Relaxed surfaces of CaGa2N2 (P63/mmc)

Miller indices refer to the conventional cell with roughly a = 3.2 Å, c = 14.9 Å. A slab's termination, or an adsorbate's site, needn't be the most stable one. Unless it was free, the lattice is the bulk crystal's, which may come from another functional.

A (10-10) slab (8 Ca, 16 Ga and 16 N atoms), relaxed in r2SCAN:
40
Lattice="3.2051 0 0 0 14.8223 0 0 0 27.0479" pbc="T T F"
Ga 1.603 9.894 7.868
Ga 1.603 12.339 7.868
N 0 8.958 8.362
N 0 13.275 8.362
Ca 1.603 0.229 9.219
Ca 1.603 7.182 9.219
N 0 1.515 10.285
N 0 5.896 10.285
Ga 0 9.866 10.405
Ga 0 12.367 10.405
Ga 1.603 2.476 11.066
Ga 1.603 4.935 11.066
N 1.603 8.984 11.152
N 1.603 13.25 11.152
Ca 0 0.054 12.121
Ca 0 7.357 12.121
N 1.603 1.605 13.08
N 1.603 5.806 13.08
Ga 1.603 9.891 13.124
Ga 1.603 12.343 13.124
Ga 0 2.48 13.924
Ga 0 4.932 13.924
N 0 9.016 13.968
N 0 13.217 13.968
Ca 1.603 7.465 14.927
Ca 1.603 14.768 14.927
N 0 1.572 15.896
N 0 5.839 15.896
Ga 0 9.888 15.982
Ga 0 12.346 15.982
Ga 1.603 2.455 16.643
Ga 1.603 4.956 16.643
N 1.603 8.926 16.763
N 1.603 13.307 16.763
Ca 0 7.64 17.829
Ca 0 14.593 17.829
N 1.603 1.547 18.686
N 1.603 5.864 18.686
Ga 0 2.483 19.18
Ga 0 4.928 19.18

A (10-11) slab (16 Ca, 32 Ga and 32 N atoms), relaxed in r2SCAN:
80
Lattice="6.4101 0 0 1.6025 15.0799 0 0 0 25.933" pbc="T T F"
Ca 6.41 0.647 7.309
Ga 3.21 10.041 7.859
Ga 6.405 10.04 7.86
N 1.603 9.029 8.217
N 4.807 9.024 8.168
Ga 3.181 12.457 8.203
Ga 6.433 12.457 8.203
N 1.602 13.495 8.446
N 1.539 1.503 8.633
N 4.872 1.504 8.633
Ca 3.21 7.136 8.693
Ca 6.405 7.128 8.679
N 4.807 13.126 8.996
Ga 3.205 2.282 9.16
N 1.6 5.694 9.498
N 4.81 5.688 9.496
Ga 6.411 2.266 9.626
Ga 3.205 4.577 10.036
Ga 6.411 4.618 10.106
Ca 3.248 14.793 10.072
Ca 6.366 14.793 10.072
Ga 1.601 9.453 10.317
Ga 4.808 9.518 10.378
Ga 4.808 11.955 10.772
N 3.207 8.506 10.94
N 6.408 8.505 10.941
Ga 1.602 11.802 11.038
N 6.41 0.914 11.411
N 3.205 0.808 11.483
Ca 1.607 6.733 11.585
Ca 4.804 6.739 11.577
N 3.199 12.679 11.71
N 6.416 12.68 11.709
N 3.205 5.022 12.21
N 6.411 5.041 12.234
Ga 1.626 1.616 12.36
Ga 4.784 1.618 12.359
Ga 1.607 4.012 12.876
Ga 4.803 4.014 12.878
Ca 1.602 14.1 12.942
Ca 4.808 14.017 12.991
Ga 3.2 9.025 13.056
Ga 6.415 9.022 13.055
Ga 3.182 11.42 13.573
Ga 6.433 11.419 13.574
N 1.603 8.014 13.723
N 4.807 7.995 13.699
N 1.609 0.358 14.223
N 4.801 0.357 14.224
Ca 3.201 6.303 14.348
Ca 6.414 6.298 14.356
N 4.808 12.122 14.522
N 1.602 12.228 14.45
Ga 3.205 1.234 14.895
N 1.6 4.53 14.993
N 4.81 4.531 14.992
Ga 6.41 1.082 15.161
Ga 6.409 3.518 15.555
Ga 3.206 3.584 15.616
Ga 4.807 8.419 15.827
Ga 1.603 8.46 15.897
Ca 3.162 13.323 15.861
Ca 6.454 13.323 15.861
Ga 4.807 10.77 16.307
N 3.208 7.342 16.435
N 6.407 7.348 16.437
Ga 1.603 10.755 16.773
N 1.603 14.99 16.937
Ca 1.597 5.9 17.24
Ca 4.813 5.908 17.254
N 3.269 11.534 17.3
N 6.346 11.533 17.3
N 4.808 14.621 17.487
Ga 1.626 0.579 17.73
Ga 4.785 0.58 17.73
N 3.205 4.007 17.716
N 6.411 4.012 17.765
Ga 1.597 2.995 18.074
Ga 4.813 2.996 18.073
Ca 4.808 12.389 18.624

A (20-21) slab (16 Ca, 32 Ga and 32 N atoms), relaxed in r2SCAN with the first 35 atoms held:
80
Lattice="3.2051 0 0 1.6025 29.7742 0 0 0 27.9145" pbc="T T F"
Ga 3.205 24.263 11.655
Ca 3.205 6.861 11.885
Ga 1.603 16.798 11.886
Ga 3.205 26.699 11.883
Ga 1.603 19.234 12.114
N 1.603 0.983 12.263
N 1.603 23.292 12.494
Ca 3.205 14.24 12.575
N 1.603 5.189 12.657
N 1.603 27.498 12.887
Ga 1.603 9.247 13.037
Ga 3.205 1.781 13.267
Ga 1.603 11.682 13.265
Ca 3.205 21.619 13.266
Ga 3.205 4.217 13.496
N 1.603 15.741 13.645
N 3.205 8.275 13.875
N 1.603 19.946 14.039
Ca 3.205 28.998 13.957
N 3.205 12.481 14.269
Ga 1.603 24.004 14.419
Ca 1.603 6.603 14.648
Ga 3.205 16.539 14.649
Ga 1.603 26.44 14.647
Ga 3.205 18.975 14.877
N 3.205 0.724 15.027
Ca 1.603 13.981 15.339
N 3.205 23.033 15.257
N 3.205 4.93 15.421
N 3.205 27.239 15.651
Ga 3.205 8.988 15.801
Ga 1.603 1.523 16.031
Ga 3.205 11.424 16.029
Ca 1.603 21.36 16.03
Ga 1.603 3.959 16.259
Ga 1.603 9.763 7.859
Ga 1.603 12.211 8.094
N 3.205 8.782 8.271
Ca 3.205 29.742 8.378
N 3.205 13.088 8.691
Ca 1.603 6.9 8.963
Ga 1.603 27.05 9.093
Ga 1.603 24.555 9.243
N 3.205 1.14 9.483
Ca 1.603 14.826 9.73
N 3.205 23.519 9.7
N 3.205 5.545 9.919
N 3.205 27.777 10.087
Ga 3.205 9.488 10.35
Ga 1.603 2.051 10.401
Ca 1.603 21.647 10.387
Ga 1.603 4.519 10.636
Ga 3.205 11.976 10.581
N 1.603 8.548 11.04
N 3.205 15.931 10.95
Ca 1.603 29.3 11.196
N 1.603 12.759 11.445
N 3.205 20.259 11.369
N 3.205 15.471 16.474
N 1.603 7.968 16.562
N 3.205 19.696 16.897
N 1.603 12.295 16.97
Ca 1.603 28.492 16.962
Ga 1.603 16.247 17.338
Ga 3.205 23.572 17.252
Ca 3.205 6.641 17.534
Ga 3.205 26.064 17.473
Ga 1.603 18.733 17.57
N 1.603 0.497 17.859
N 1.603 22.656 17.987
Ca 3.205 13.395 18.185
N 1.603 26.51 18.225
N 1.603 4.758 18.271
Ga 3.205 1.35 18.499
Ga 3.205 3.792 18.726
Ca 3.205 21.268 18.996
N 1.603 15.142 19.226
N 1.603 19.445 19.667
Ga 3.205 16.012 19.821
Ga 3.205 18.447 20.078

A (21-30) slab (20 Ca, 40 Ga and 40 N atoms), relaxed in r2SCAN:
100
Lattice="8.4798 0 0 0 14.8223 0 0 0 25.8607" pbc="T T F"
Ga 2.071 9.896 7.817
Ga 2.071 12.337 7.817
N 3.612 8.858 7.948
N 3.612 13.375 7.948
Ca 5.36 0.183 8.034
Ca 5.36 7.228 8.034
N 7.139 1.516 8.652
N 7.139 5.895 8.652
N 0.655 9.065 8.936
Ga 7.44 9.931 8.883
Ga 7.44 12.303 8.883
N 0.655 13.168 8.936
Ca 2.376 0.115 9.106
Ga 0.14 2.519 9.112
Ga 0.14 4.892 9.112
Ca 2.376 7.297 9.106
Ga 4.272 9.856 9.546
Ga 4.272 12.378 9.546
N 4.2 1.489 9.629
N 4.2 5.922 9.629
Ga 5.896 2.465 9.916
Ga 5.896 4.946 9.916
N 6.087 8.997 9.875
N 6.087 13.236 9.875
Ca 7.852 0.006 10.243
Ca 7.852 7.405 10.243
N 1.151 1.621 10.591
N 1.151 5.79 10.591
Ga 1.304 9.894 10.769
Ga 1.304 12.339 10.769
Ga 3.018 2.481 10.88
Ga 3.018 4.93 10.88
N 3.055 8.988 11.004
N 3.055 13.245 11.004
Ca 4.84 0.002 11.334
Ca 4.84 7.41 11.334
N 6.629 1.576 11.747
N 6.629 5.835 11.747
Ga 6.695 9.895 11.79
Ga 6.695 12.339 11.79
Ga 8.395 2.477 12.057
Ga 8.395 4.934 12.057
N 0.018 9.013 12.078
N 0.018 13.22 12.078
Ca 1.823 0.02 12.373
Ca 1.823 7.391 12.373
N 3.596 1.615 12.752
N 3.596 5.796 12.752
Ga 3.666 9.887 12.765
Ga 3.666 12.346 12.765
Ga 5.42 2.476 13.096
Ga 5.42 4.935 13.096
N 5.49 9.026 13.109
N 5.49 13.208 13.109
Ca 7.263 7.431 13.488
Ca 7.263 14.802 13.488
N 0.588 1.602 13.783
N 0.588 5.809 13.783
Ga 0.69 9.889 13.804
Ga 0.69 12.345 13.804
Ga 2.39 2.484 14.07
Ga 2.39 4.927 14.07
N 2.456 8.987 14.114
N 2.456 13.246 14.114
Ca 4.245 7.413 14.526
Ca 4.245 14.821 14.526
N 6.03 1.577 14.856
N 6.03 5.834 14.856
Ga 6.067 9.892 14.981
Ga 6.067 12.341 14.981
Ga 7.782 2.483 15.092
Ga 7.782 4.928 15.092
N 7.934 9.033 15.269
N 7.934 13.201 15.269
Ca 1.234 7.417 15.618
Ca 1.234 14.816 15.618
Ga 3.189 9.876 15.944
Ga 3.189 12.357 15.944
N 2.999 1.586 15.986
N 2.999 5.825 15.986
N 4.885 8.9 16.231
N 4.885 13.333 16.231
Ga 4.813 2.445 16.314
Ga 4.813 4.966 16.314
Ga 0.466 9.931 16.748
Ga 0.466 12.303 16.748
Ca 6.709 7.526 16.755
Ca 6.709 14.708 16.755
N 8.43 1.654 16.925
N 8.43 5.757 16.925
Ga 1.645 2.519 16.978
Ga 1.645 4.892 16.978
N 1.946 8.927 17.209
N 1.946 13.306 17.209
Ca 3.725 7.595 17.827
Ca 3.725 14.639 17.827
N 5.473 1.447 17.913
N 5.473 5.964 17.913
Ga 7.015 2.485 18.044
Ga 7.015 4.926 18.044
